Relaxed surfaces of W3Al2N6 (Cm)

Miller indices refer to the conventional cell with roughly a = 4.9 Å, b = 8.5 Å, c = 5.4 Å, beta = 108.1°. A slab's termination, or an adsorbate's site, needn't be the most stable one. Unless it was free, the lattice is the bulk crystal's, which may come from another functional.

A (001) slab (6 Al, 18 N and 9 W atoms), relaxed in r2SCAN with the first 13 atoms held:
33
Lattice="4.9309 0 0 2.4685 4.2686 0 0 0 30.0395" pbc="T T F"
Al 2.458 1.45 12.47
Al 4.913 2.866 12.47
N 3.206 0.01 13.749
N 5.786 1.499 13.749
N 3.306 2.818 13.747
W 4.909 0.037 14.988
W 2.478 1.444 15.1
W 4.909 2.846 15.1
N 0.875 1.438 16.39
N 3.227 2.955 16.385
N 5.717 4.231 16.39
Al 1.613 0.039 17.57
Al 6.558 2.892 17.57
Al 5.718 1.406 7.612
N 1.585 0.054 8.701
N 4.149 1.421 8.702
N 6.496 2.75 8.71
W 3.246 2.854 9.903
W 5.746 4.257 9.904
W 5.706 1.384 10.084
N 4.017 1.492 11.294
N 6.526 2.804 11.303
N 4.181 4.245 11.292
N 2.38 1.453 18.831
N 4.947 2.953 18.837
N 2.467 4.25 18.834
W 4.099 1.486 20.083
W 1.592 0.043 20.195
W 6.567 2.864 20.195
N 4.862 0.064 21.429
N 2.484 1.437 21.428
N 4.93 2.924 21.444
Al 3.273 0.059 22.353

A (010) slab (12 Al, 36 N and 18 W atoms), relaxed in r2SCAN:
66
Lattice="4.9279 0 0 -1.5994 10.1997 0 0 0 27.5536" pbc="T T F"
N 1.459 3.711 7.479
W 0.268 5.167 7.525
N 1.666 6.404 7.499
W 2.573 4.969 8.742
N 2.333 1.263 8.84
W -0.594 10.046 8.847
Al 0.911 2.598 8.901
N 4.17 3.671 8.882
N -0.828 6.339 8.888
Al 2.332 7.581 8.857
N 0.788 8.708 8.855
N -0.028 1.238 10.062
W 1.765 10.078 10.136
Al 3.287 2.506 10.219
N 1.746 3.735 10.212
N 1.667 6.315 10.197
N 3.358 8.788 10.166
W 0.043 4.991 10.272
Al -0.024 7.604 10.266
N 2.566 1.221 11.589
N 0.79 8.804 11.617
W -0.775 10.197 11.617
N 4.057 3.705 11.672
W 2.497 5.101 11.675
N -0.722 6.34 11.677
W 1.731 10.085 13.002
N 0.005 1.241 13.103
Al 3.317 2.517 13.057
N 1.735 3.702 13.143
W 0.064 4.993 13.074
Al 0.061 7.624 13.065
N 3.398 8.8 13.094
N 1.672 6.34 13.164
N 2.472 1.24 14.39
N 0.935 8.802 14.411
Al 0.861 2.524 14.489
N 4.198 3.7 14.459
N -0.794 6.341 14.451
Al 2.517 7.617 14.496
W -0.736 10.093 14.479
W 2.531 4.986 14.552
W 3.297 0.002 15.879
N 0.077 1.241 15.877
N 1.589 3.704 15.936
W 0.025 5.097 15.937
N 3.258 8.805 15.882
N 1.766 6.321 15.965
Al 0.776 2.504 17.287
Al 2.487 7.606 17.335
N 0.946 8.835 17.341
W -0.757 10.091 17.282
N 2.467 1.215 17.357
N 4.158 3.688 17.387
W 2.565 4.978 17.417
N -0.827 6.338 17.491
N -0.028 1.239 18.666
Al 3.132 2.482 18.696
N 1.587 3.608 18.699
W 0.206 4.946 18.707
N 1.534 6.363 18.713
Al 0.111 7.698 18.653
N 3.37 8.771 18.672
W 1.774 10.069 18.812
W 1.068 0.067 20.028
N 2.466 1.304 20.055
N 0.659 8.811 20.074

A (001) slab (6 Al, 18 N and 9 W atoms), relaxed in r2SCAN with the first 11 atoms held:
33
Lattice="4.9309 0 0 2.4685 4.2686 0 0 0 28.7618" pbc="T T F"
N 3.206 0.01 12.471
N 5.786 1.499 12.471
N 3.306 2.818 12.47
W 4.909 0.037 13.711
W 2.478 1.444 13.823
W 4.909 2.846 13.823
N 0.875 1.438 15.113
N 3.227 2.955 15.108
N 5.717 4.231 15.113
Al 1.613 0.039 16.292
Al 6.558 2.892 16.292
N 1.667 0.022 7.526
N 4.079 1.477 7.527
N 6.546 2.837 7.526
W 3.311 0.024 8.63
W 5.721 1.414 8.63
W 3.257 2.902 8.63
N 1.723 0.025 10.01
N 4.05 1.527 10.013
N 6.516 2.79 10.01
Al 2.451 1.447 11.16
Al 4.92 2.871 11.16
N 2.374 1.452 17.584
N 4.954 2.94 17.584
N 2.476 4.255 17.582
W 4.08 1.475 18.819
W 1.611 0.021 18.937
W 6.575 2.885 18.937
N 4.865 0.114 20.221
N 2.421 1.417 20.243
N 4.961 2.882 20.243
Al 3.268 0.079 21.418
Al 5.695 1.479 21.418

A (11-2) slab (10 Al, 30 N and 15 W atoms), relaxed in r2SCAN with the first 19 atoms held:
55
Lattice="4.9309 0 0 0.8377 8.7381 0 0 0 26.927" pbc="T T F"
Al 1.647 8.432 11.427
N 2.488 6.656 11.603
W 3.258 4.7 11.786
N 2.431 2.795 12.083
N 4.978 7.69 12.353
W 0.827 5.777 12.698
N 4.881 3.867 12.852
Al 0.823 2.01 13.092
N 1.561 0.186 13.233
W 3.296 7.028 13.459
N 2.531 5.075 13.721
Al 3.278 3.16 13.919
N 4.119 1.384 14.095
W 0.796 8.166 14.278
N 4.899 6.261 14.574
N 1.678 2.418 14.844
W 2.458 0.505 15.19
N 2.419 7.333 15.343
Al 3.292 5.476 15.583
N 4.777 0.088 7.298
N 0.97 5.477 7.761
W 1.625 7.32 7.997
N 2.379 2.006 8.232
Al 1.611 3.782 8.247
W 3.189 0.074 8.424
N 3.411 6.875 8.802
Al 4.358 5.21 8.924
N 4.898 3.205 9.07
W 0.77 1.204 9.249
N 0.784 8.033 9.66
N 2.546 4.218 9.862
W 3.288 2.301 10.186
N 2.387 0.405 10.343
Al 4.096 7.319 10.633
N 4.884 5.463 10.771
W 0.822 3.55 10.96
N 4.997 1.596 11.2
N 4.032 3.661 15.732
W 4.929 1.765 15.962
N 4.99 8.556 16.193
Al 0.813 6.567 16.362
N 1.656 4.821 16.59
W 2.42 2.899 16.777
N 1.611 0.969 17.114
N 4.124 5.903 17.334
W 4.923 3.991 17.697
N 4.077 2.094 17.847
Al 0.043 0.044 17.973
N 1.53 7.031 18.074
W 2.374 5.193 18.478
N 1.685 3.214 18.693
Al 2.67 1.259 18.789
W 4.859 6.464 19.173
N 4.461 8.436 19.277
N 3.99 4.848 19.581

A (13-1) slab (10 Al, 30 N and 15 W atoms), relaxed in r2SCAN with the first 19 atoms held:
55
Lattice="6.0547 0 0 -2.0703 7.5503 0 0 0 26.4656" pbc="T T F"
N 5.195 0.552 11.193
N 1.718 5.462 11.172
N 0.469 3.01 11.28
Al 0.986 1.092 11.635
Al 2.314 3.617 11.624
N 2.937 1.691 11.958
N 4.265 4.133 12.066
N -0.418 6.745 12.051
W 4.427 0.872 13.203
W -0.189 3.349 13.2
W 1.139 5.889 13.166
N 0.39 1.335 13.52
N 1.797 3.975 13.541
N 3.125 6.432 13.628
Al 3.642 4.515 13.983
Al -1.084 7.04 13.972
N -0.462 5.113 14.306
N 2.937 0.006 14.414
N 4.308 2.617 14.4
N 3.446 3.051 7.198
W 4.629 3.935 8.413
W 3.158 1.637 8.484
W -0.15 6.581 8.485
N 0.491 4.699 8.843
N 1.825 7.148 8.834
N 5.144 2.009 8.903
Al 5.725 0.244 9.317
Al 2.291 5.161 9.363
N 4.217 5.781 9.387
N 1.612 0.723 9.659
N 2.991 3.339 9.703
W 4.536 2.469 10.839
W -0.302 4.988 10.83
W 1.144 7.475 10.831
W -0.188 1.758 15.518
W 1.033 4.282 15.547
W 2.466 6.77 15.556
N 3.037 4.776 15.888
N -1.617 7.385 15.886
N 1.788 2.306 16.013
Al 2.313 0.405 16.323
Al 3.636 2.921 16.339
N 4.288 0.98 16.649
N -0.43 3.42 16.749
N 0.902 6.023 16.701
W 5.766 0.26 17.934
W 2.428 5.19 17.879
W 1.184 2.632 17.969
N 1.744 0.547 18.148
N 3.141 3.278 18.191
Al -0.029 6.222 18.395
Al 4.923 3.715 18.611
N 4.225 5.765 18.551
N 0.767 4.503 18.926
N -0.435 1.884 18.967
